Relaxed surfaces of Al2Sr13P28Ca27 (P3)

Miller indices refer to the conventional cell with roughly a = 12.4 Å, c = 15.1 Å. A slab's termination, or an adsorbate's site, needn't be the most stable one. Unless it was free, the lattice is the bulk crystal's, which may come from another functional.

A (0001) slab (2 Al, 27 Ca, 28 P and 13 Sr atoms), relaxed in r2SCAN with the first 28 atoms held:
70
Lattice="12.3723 0 0 -6.1862 10.7148 0 0 0 28.3402" pbc="T T F"
Ca 0.709 2.126 11.919
Ca -4.7 9.038 11.919
Ca 3.991 10.266 11.919
P 1.645 4.937 12.167
P -2.733 6.822 12.167
P 1.088 9.671 12.167
P 3 0.596 12.286
P 10.356 2.3 12.286
P 5.202 7.819 12.286
P 6.186 3.572 12.529
Ca 0 7.143 13.041
Ca 5.537 0.997 13.207
Ca 8.741 4.296 13.207
Ca 4.281 5.422 13.207
Ca 2.559 0.567 15.106
Ca 10.602 1.933 15.106
Ca 1.594 4.818 15.106
Ca -2.811 6.925 15.106
Ca 5.397 8.215 15.106
Ca 1.216 9.686 15.106
Al 6.186 3.572 15.285
P 5.476 1.284 15.998
P 8.522 4.101 15.998
P 4.56 5.33 15.998
P 0 7.143 15.965
P 0.789 2.486 16.298
P -4.428 8.788 16.298
P 3.639 10.155 16.298
Ca 6.186 3.572 7.576
Ca 2.775 0.526 7.891
Ca 10.529 2.14 7.891
Ca 5.254 8.048 7.891
Ca 1.658 4.933 8.036
Ca -2.743 6.812 8.036
Ca 1.085 9.685 8.036
P 5.445 1.049 8.541
P 8.741 4.191 8.541
P 4.373 5.475 8.541
P 0 7.143 8.586
P 0.797 2.29 8.767
P -4.602 8.879 8.767
P 3.805 10.261 8.767
Al 0 0 9.677
Sr 7.882 1.77 10.548
Sr 3.778 3.004 10.548
Sr 6.899 5.941 10.548
Sr -1.127 4.751 10.557
Sr 2.636 7.363 10.557
Sr -1.508 9.316 10.557
Sr 7.952 1.586 17.944
Sr 3.584 3.035 17.944
Sr -0.917 4.597 17.943
Sr 7.023 6.094 17.944
Sr 2.664 7.623 17.943
Sr -1.747 9.21 17.943
Sr 0 0 17.981
P 2.708 0.516 19.844
P 10.572 2.088 19.844
P 1.77 5.126 19.754
P -2.632 6.619 19.754
P 5.279 8.112 19.844
P 0.862 9.684 19.754
P 6.186 3.572 19.878
Ca 0.892 2.563 20.545
Ca -4.413 8.661 20.545
Ca 3.521 10.206 20.545
Ca 0 7.143 20.617
Ca 5.332 1.013 20.689
Ca 8.829 4.111 20.689
Ca 4.398 5.591 20.689

A (0001) slab (2 Al, 27 Ca, 28 P and 13 Sr atoms), relaxed in r2SCAN with the first 29 atoms held:
70
Lattice="12.3723 0 0 -6.1862 10.7148 0 0 0 28.4656" pbc="T T F"
P 2.738 0.51 12.436
P 10.562 2.116 12.436
P 6.186 3.572 12.364
P 1.709 5.065 12.411
P -2.654 6.702 12.411
P 5.259 8.089 12.436
P 0.945 9.662 12.411
Ca 0.875 2.481 13.111
Ca -4.475 8.716 13.111
Ca 3.6 10.232 13.111
Ca 5.397 0.991 13.18
Ca 8.815 4.178 13.18
Ca 4.346 5.545 13.18
Ca 0 7.143 13.235
Ca 6.186 3.572 15.258
Ca 2.774 0.521 15.379
Ca 10.534 2.142 15.379
Ca 1.671 4.955 15.436
Ca -2.731 6.79 15.436
Ca 5.25 8.052 15.379
Ca 1.06 9.685 15.436
P 5.439 1.027 16.168
P 8.764 4.197 16.168
P 4.356 5.491 16.168
P 0 7.143 16.172
P 0.815 2.325 16.298
P -4.58 8.846 16.298
P 3.765 10.258 16.298
Al 0 0 17.207
Ca 2.66 0.594 7.794
Ca 10.528 2.006 7.794
Ca 1.782 5.059 7.805
Ca -2.696 6.642 7.805
Ca 5.371 8.115 7.794
Ca 0.914 9.729 7.805
Al 6.186 3.572 8.366
P 5.412 1.318 8.571
P 8.525 4.028 8.571
P 4.621 5.369 8.571
P 0.816 2.559 8.697
P 0 7.143 8.663
P -4.378 8.729 8.697
P 3.562 10.142 8.697
Sr 0 0 10.468
Sr 7.968 1.551 10.57
Sr 3.545 3.039 10.57
Sr -0.842 4.617 10.586
Sr 7.045 6.125 10.57
Sr 2.609 7.677 10.586
Sr -1.767 9.136 10.586
Sr 7.882 1.732 18.13
Sr 3.745 3.023 18.13
Sr -1.087 4.723 18.09
Sr 6.932 5.96 18.13
Sr 2.639 7.412 18.09
Sr -1.552 9.295 18.09
P 1.669 4.998 19.708
P -2.692 6.77 19.708
P 1.023 9.661 19.708
P 3.011 0.582 19.808
Ca 0.759 2.227 19.82
P 10.363 2.317 19.808
P 5.185 7.816 19.808
Ca -4.637 8.944 19.82
Ca 3.878 10.258 19.82
P 6.186 3.572 20.007
Ca 0 7.143 20.627
Ca 5.524 0.945 20.859
Ca 8.792 4.311 20.859
Ca 4.243 5.459 20.859

A (10-11) slab (4 Al, 54 Ca, 56 P and 26 Sr atoms), relaxed in r2SCAN with the first 79 atoms held:
140
Lattice="12.3723 0 0 6.1862 18.4043 0 0 0 33.4542" pbc="T T F"
Ca 12.372 5.817 11.903
P 2.578 6.921 11.925
Sr 12.372 18.282 12.043
Ca 6.186 12.239 12.109
Ca 11.584 14.542 12.439
Sr 5.073 8.791 12.574
P 8.924 1.74 12.749
P 14.131 15.845 12.667
Ca 11.583 2.625 12.791
Ca 4.348 5.083 13.136
Sr 16.816 17.398 13.287
P 7.831 10.244 13.393
P 7.001 5.936 13.522
Ca 15.748 13.79 13.488
Ca 10.467 11.372 13.605
P 6.186 14.616 13.811
Ca 3.6 1.711 13.95
P 0.945 0.81 14.005
Sr 9.917 7.779 14.002
Ca 8.961 4.139 14.454
P 11.625 5.075 14.502
Ca 14.927 10.717 14.52
Sr 8.829 16.49 14.555
P 12.372 9.744 14.715
Sr 14.088 7.034 15.043
Ca 7.898 0.828 15.182
Ca 7.781 12.564 15.201
P 10.746 13.588 15.305
P 11.445 18.319 15.299
Ca 6.895 8.406 15.535
P 4.17 8.805 15.606
Ca 13.432 3.283 15.748
P 3.765 4.317 15.783
Sr 13.196 15.579 15.771
Al 6.186 5.322 15.942
Al 12.372 11.984 16.319
P 14.708 12.872 16.304
P 15.904 17.491 16.412
Ca 12.372 0.013 16.533
P 7.792 3.495 16.932
Ca 5.25 2.286 17.043
P 9.186 7.813 16.992
Sr 5.286 14.733 17.009
Ca 11.723 8.796 17.203
Ca 4.416 10.884 17.547
Sr 10.863 5.198 17.592
Ca 3.991 6.907 17.628
P 7.895 16.538 17.743
P 6.975 12.176 17.792
Ca 10.532 17.443 17.8
Ca 9.641 1.598 18.102
P 12.372 2.401 18.243
P 13.46 6.762 18.256
Sr 9.762 13.777 18.287
Ca 7.673 6.192 18.627
P 11.663 11.232 18.594
Ca 8.745 10.089 18.658
P 12.372 15.63 18.93
Ca 15.002 16.647 18.912
Sr 2.623 4.075 19.16
Sr 14.159 12.946 19.447
Ca 1.671 0.529 19.594
P 4.356 1.437 19.584
P 5.202 5.78 19.831
Ca 13.589 9.16 19.955
P 16.748 14.841 20.155
Sr 6.926 3.272 20.297
P 3.639 10.403 20.268
Ca 7.061 15.603 20.251
P 8.764 0.683 20.636
P 9.639 5.103 20.573
Ca 12.372 17.983 20.615
Ca 12.372 6.001 20.82
Sr 6.186 12.044 20.755
Ca 5.397 8.304 21.151
Sr 11.259 2.553 21.286
P 7.944 9.607 21.379
P 8.924 13.907 21.461
Ca 11.583 14.791 21.503
Ca 6.499 6.448 7.787
P 4.063 5.281 7.872
Ca 5.553 15.196 8.335
P 15.507 14.024 8.399
Sr 5.7 2.82 8.471
Ca 11.28 17.082 8.759
Sr 4.769 11.525 8.94
P 7.163 0.261 9.149
P 8.112 4.547 9.136
Ca 10.686 5.458 9.071
Ca 3.695 7.52 9.371
P 6.21 8.739 9.544
Ca 9.776 13.883 9.548
P 7.177 13.135 9.599
Sr 9.809 1.658 9.687
Ca 15.053 16.434 9.876
Ca 2.61 4.369 10.02
P 12.326 3.465 10.213
P 17.756 17.428 10.174
Sr 8.825 10.279 10.352
Ca 14.018 13.073 10.428
Sr 1.659 0.729 10.846
Ca 7.902 6.843 10.932
P 10.6 7.729 10.86
P 11.378 12.112 10.963
P 9.848 16.419 11.128
Ca 7.117 15.503 11.3
P 4.369 2.596 11.422
Ca 7.097 3.481 11.582
Sr 13.027 9.52 11.575
P 15.783 11.336 11.842
Sr 10.813 11.171 21.726
P 7.203 18.121 22.149
Ca 4.12 5.045 22.222
Ca 9.525 7.505 22.245
Ca 16.726 17.593 22.319
P 1.533 3.993 22.369
P 12.416 8.407 22.431
Sr 3.724 1.495 22.572
Ca 15.982 13.882 22.644
P 13.269 12.944 22.715
Sr 14.979 10.369 23.136
P 11.583 17.209 23.249
P 6.114 3.543 23.45
Ca 8.948 4.274 23.544
Ca 8.882 16.284 23.463
P 4.365 7.317 23.833
Sr 7.629 0.824 23.892
Ca 13.928 6.523 23.86
Ca 7.718 13.041 23.856
P 10.264 1.873 23.995
P 5.21 11.863 23.968
Al 6.261 5.843 24.167
Ca 12.814 1.534 24.295
Sr 6.654 9.219 24.334
Ca 13.281 15.256 24.426
P 8.263 6.743 24.693
P 15.967 16.004 24.685
Al 5.863 16.819 25.084
P 7.386 15.151 25.633
Ca 4.97 13.858 25.887
